Relaxed structures from a DFT study of these cases:
- cleavage on the (100) plane of NiSi (Pnma); MnP-type structure, axes b < a < c
- the (100) surface of NiSi (Pnma); MnP-type structure, axes b < a < c, cut between atomic planes 0.87 Å apart, with Ni outermost on one side and Si on the other

They can include metastable forms, forms that only their symmetry keeps from distorting, and reference structures, such as a clean host or a free molecule. Many lattices were held, and may come from another functional. Learned potentials proposed many of the starting structures, and made any amorphous part.

A slab (12 Ni and 12 Si atoms), relaxed in r2SCAN with the first 6 atoms held:
24
Lattice="3.3472 0 0 0 5.5608 0 0 0 27.1" pbc="T T F"
Ni 0.837 1.05 12.232
Ni 2.51 4.511 12.313
Si 2.51 2.315 13.185
Si 0.837 5.096 13.914
Ni 0.837 1.731 14.787
Ni 2.51 3.83 14.867
Si 0.837 3.283 6.341
Ni 0.837 1.114 7.153
Ni 2.51 4.554 7.219
Si 2.51 2.301 7.989
Si 0.837 5.11 8.776
Ni 0.837 1.733 9.694
Ni 2.51 3.808 9.743
Si 2.51 0.449 10.605
Si 0.837 3.242 11.359
Si 2.51 0.462 15.74
Si 0.837 3.229 16.495
Ni 0.837 1.028 17.357
Ni 2.51 4.513 17.406
Si 2.51 2.33 18.324
Si 0.837 5.082 19.111
Ni 0.837 1.774 19.881
Ni 2.51 3.895 19.947
Si 2.51 0.503 20.759

A slab (12 Ni and 12 Si atoms), relaxed in r2SCAN with the first 5 atoms held:
24
Lattice="3.3472 0 0 0 5.5608 0 0 0 28.8" pbc="T T F"
Si 2.51 0.465 13.185
Si 0.837 3.246 13.914
Ni 0.837 1.05 14.787
Ni 2.51 4.511 14.867
Si 2.51 2.315 15.74
Si 0.837 4.2 6.664
Ni 0.837 1.737 7.224
Si 2.51 0.327 7.874
Si 0.837 3.256 8.873
Ni 0.837 1.049 9.672
Ni 2.51 4.563 9.774
Si 2.51 2.352 10.593
Si 0.837 5.109 11.377
Ni 0.837 1.74 12.212
Ni 2.51 3.831 12.334
Si 0.837 5.105 16.485
Ni 0.837 1.735 17.359
Ni 2.51 3.827 17.407
Si 2.51 0.473 18.325
Si 0.837 3.219 19.107
Ni 2.51 4.463 19.882
Ni 0.837 1.059 19.957
Si 2.51 2.318 20.917
Ni 2.51 4.138 22.096

A slab (12 Ni and 12 Si atoms), relaxed in r2SCAN with the first 5 atoms held:
24
Lattice="3.3472 0 0 0 5.5608 0 0 0 27" pbc="T T F"
Si 0.837 3.246 12.088
Ni 0.837 1.05 12.961
Ni 2.51 4.511 13.041
Si 2.51 2.315 13.914
Si 0.837 5.096 14.643
Si 2.51 1.149 6.427
Si 0.837 3.145 6.749
Ni 2.51 4.572 7.807
Ni 0.837 1.039 7.95
Si 2.51 2.395 8.743
Si 0.837 5.061 9.527
Ni 0.837 1.73 10.42
Ni 2.51 3.825 10.478
Si 2.51 0.453 11.339
Ni 0.837 1.736 15.515
Ni 2.51 3.83 15.602
Si 2.51 0.461 16.463
Si 0.837 3.246 17.233
Ni 0.837 1.041 18.033
Ni 2.51 4.523 18.137
Si 2.51 2.315 19.089
Si 0.837 5.18 19.88
Ni 0.837 1.835 20.49
Ni 2.51 3.888 20.618

A slab (12 Ni and 12 Si atoms), relaxed in r2SCAN with the first 5 atoms held:
24
Lattice="3.3472 0 0 0 5.5608 0 0 0 28.8" pbc="T T F"
Si 2.51 0.465 13.185
Si 0.837 3.246 13.914
Ni 0.837 1.05 14.787
Ni 2.51 4.511 14.867
Si 2.51 2.315 15.74
Ni 0.837 2.099 7.212
Si 2.51 3.782 7.252
Si 2.51 0.554 7.828
Si 0.837 3.245 9.032
Ni 0.837 1.028 9.581
Ni 2.51 4.569 9.691
Si 2.51 2.25 10.657
Si 0.837 5.12 11.342
Ni 0.837 1.733 12.238
Ni 2.51 3.836 12.284
Si 0.837 5.111 16.481
Ni 0.837 1.745 17.347
Ni 2.51 3.827 17.407
Si 2.51 0.447 18.306
Si 0.837 3.306 19.051
Ni 0.837 0.938 19.857
Ni 2.51 4.53 19.984
Si 2.51 1.709 21.115
Ni 0.837 3.111 21.251

A slab (12 Ni and 12 Si atoms), relaxed in r2SCAN with the first 5 atoms held:
24
Lattice="3.3472 0 0 0 5.5608 0 0 0 27" pbc="T T F"
Si 0.837 3.246 12.088
Ni 0.837 1.05 12.961
Ni 2.51 4.511 13.041
Si 2.51 2.315 13.914
Si 0.837 5.096 14.643
Si 0.818 5.222 6.104
Si 0.82 3.082 6.975
Ni 0.819 1.053 7.882
Ni 2.493 4.547 7.891
Si 2.495 2.343 8.753
Si 0.824 5.09 9.531
Ni 0.826 1.732 10.402
Ni 2.499 3.829 10.484
Si 2.503 0.464 11.35
Ni 0.845 1.733 15.516
Ni 2.516 3.827 15.616
Si 2.521 0.445 16.481
Si 0.849 3.265 17.244
Ni 0.852 1.043 17.966
Ni 2.526 4.52 18.18
Si 2.528 1.399 19.549
Ni 0.856 3.015 19.52
Ni 0.857 5.521 20.191
Si 2.53 4.105 20.546

A slab (12 Ni and 12 Si atoms), relaxed in r2SCAN with the first 5 atoms held:
24
Lattice="3.3472 0 0 0 5.5608 0 0 0 27" pbc="T T F"
Si 0.837 3.246 12.088
Ni 0.837 1.05 12.961
Ni 2.51 4.511 13.041
Si 2.51 2.315 13.914
Si 0.837 5.096 14.643
Si 0.861 5.222 6.104
Si 0.855 3.082 6.976
Ni 0.856 1.053 7.882
Ni 2.53 4.547 7.892
Si 2.527 2.343 8.753
Si 0.85 5.09 9.531
Ni 0.848 1.731 10.402
Ni 2.523 3.829 10.484
Si 2.518 0.464 11.35
Ni 0.828 1.732 15.516
Ni 2.504 3.827 15.616
Si 2.499 0.445 16.48
Si 0.823 3.264 17.244
Ni 0.82 1.042 17.964
Ni 2.493 4.52 18.18
Si 2.491 1.394 19.548
Ni 0.816 3.01 19.52
Ni 0.815 5.513 20.183
Si 2.489 4.099 20.546

A slab (24 Ni and 24 Si atoms), relaxed in r2SCAN with the first 10 atoms held:
48
Lattice="0 5.5608 0 -6.6944 0 0 0 0 27" pbc="T T F"
Si -5.858 3.246 12.088
Si -2.51 3.246 12.088
Ni -5.858 1.05 12.961
Ni -2.51 1.05 12.961
Ni -4.184 4.511 13.041
Ni -0.837 4.511 13.041
Si -4.184 2.315 13.914
Si -0.837 2.315 13.914
Si -5.858 5.096 14.643
Si -2.51 5.096 14.643
Si -5.834 5.228 6.102
Si -2.487 5.228 6.102
Si -5.836 3.088 6.976
Si -2.489 3.088 6.976
Ni -5.835 1.058 7.881
Ni -2.488 1.058 7.881
Ni -4.162 4.555 7.889
Ni -0.815 4.555 7.889
Si -4.164 2.349 8.752
Si -0.817 2.349 8.752
Si -5.841 5.093 9.53
Si -2.494 5.093 9.53
Ni -5.843 1.734 10.402
Ni -2.496 1.734 10.402
Ni -4.169 3.831 10.484
Ni -0.822 3.831 10.484
Si -4.174 0.466 11.35
Si -0.827 0.466 11.35
Ni -5.869 1.731 15.515
Ni -2.522 1.731 15.515
Ni -4.192 3.824 15.616
Ni -0.845 3.824 15.616
Si -4.197 0.441 16.479
Si -0.85 0.441 16.479
Si -5.873 3.258 17.246
Si -2.526 3.258 17.246
Ni -5.877 1.032 17.962
Ni -2.53 1.032 17.962
Ni -4.204 4.515 18.181
Ni -0.857 4.515 18.181
Si -4.205 1.381 19.546
Si -0.858 1.381 19.546
Ni -5.88 2.996 19.521
Ni -2.533 2.996 19.521
Ni -5.882 5.502 20.182
Ni -2.534 5.502 20.182
Si -4.207 4.087 20.546
Si -0.86 4.087 20.546

A slab (24 Ni and 24 Si atoms), relaxed in r2SCAN with the first 10 atoms held:
48
Lattice="0 5.5608 0 -6.6944 0 0 0 0 27" pbc="T T F"
Si -5.858 3.246 12.088
Si -2.51 3.246 12.088
Ni -5.858 1.05 12.961
Ni -2.51 1.05 12.961
Ni -4.184 4.511 13.041
Ni -0.837 4.511 13.041
Si -4.184 2.315 13.914
Si -0.837 2.315 13.914
Si -5.858 5.096 14.643
Si -2.51 5.096 14.643
Si -2.719 5.131 6.103
Si -0.822 1.004 6.244
Si -2.152 2.999 6.795
Si -5.875 3.266 7.09
Ni -2.521 1.029 7.933
Ni -5.869 1.095 7.868
Ni -4.082 4.466 7.882
Ni -0.843 4.587 7.881
Si -4.153 2.323 8.744
Si -0.827 2.319 8.829
Si -5.828 5.095 9.486
Si -2.512 5.083 9.586
Ni -5.83 1.733 10.409
Ni -2.507 1.733 10.408
Ni -4.188 3.818 10.471
Ni -0.81 3.842 10.485
Si -4.186 0.452 11.356
Si -0.814 0.467 11.354
Ni -5.86 1.737 15.498
Ni -2.529 1.741 15.511
Ni -4.194 3.841 15.616
Ni -0.842 3.817 15.612
Si -0.854 0.407 16.418
Si -4.192 0.509 16.507
Si -2.548 3.248 17.268
Si -5.85 3.252 17.257
Ni -6.008 1.065 17.934
Ni -2.391 1.062 17.953
Ni -0.854 4.451 18.124
Ni -4.202 4.579 18.124
Si -4.207 1.087 19.442
Si -0.856 1.65 19.621
Ni -5.577 2.959 19.569
Ni -2.843 2.956 19.594
Ni -6.195 5.46 20.072
Ni -2.222 5.463 20.1
Si -0.856 3.786 20.539
Si -4.214 4.506 20.572

A slab (24 Ni and 24 Si atoms), relaxed in r2SCAN with the first 10 atoms held:
48
Lattice="3.3472 -5.5608 0 3.3472 5.5608 0 0 0 27" pbc="T T F"
Si 4.184 -2.315 12.088
Si 4.184 3.246 12.088
Ni 2.51 -1.05 13.041
Ni 5.858 -1.05 13.041
Ni 0.837 1.05 12.961
Ni 4.184 1.05 12.961
Si 2.51 -3.246 13.914
Si 2.51 2.315 13.914
Si 0.837 -0.465 14.643
Si 4.184 -0.465 14.643
Si 2.164 -2.992 6.471
Si 2.464 0.922 6.473
Si 4.516 -2.567 6.593
Si 0.908 -0.948 6.702
Ni 4.304 1.067 7.817
Ni 3.915 -4.552 7.889
Ni 2.938 -1.106 7.872
Ni 5.704 -1.12 7.915
Si 2.495 2.269 8.66
Si 2.457 -3.188 8.88
Si 0.83 -0.528 9.453
Si 4.242 -0.409 9.577
Ni 4.203 -3.835 10.388
Ni 4.152 1.751 10.416
Ni 2.508 -1.699 10.508
Ni 2.528 3.8 10.481
Si 2.495 0.463 11.343
Si 5.866 0.453 11.335
Ni 4.156 -3.824 15.518
Ni 4.214 1.734 15.515
Ni 2.514 -1.754 15.601
Ni 2.509 3.84 15.634
Si 2.509 0.414 16.359
Si 5.858 0.504 16.6
Si 4.192 -2.294 17.256
Si 4.176 3.262 17.251
Ni 1.124 1.108 17.997
Ni 3.898 1.102 17.996
Ni 2.507 -1.06 18.092
Ni 5.861 -1.07 18.175
Si 5.857 1.317 19.085
Ni 3.95 -2.543 19.583
Ni 4.417 3.016 19.578
Si 2.511 1.411 19.843
Ni 0.533 -0.057 20.18
Ni 4.49 -0.062 20.181
Si 2.509 -0.988 20.441
Si 2.512 3.781 20.552
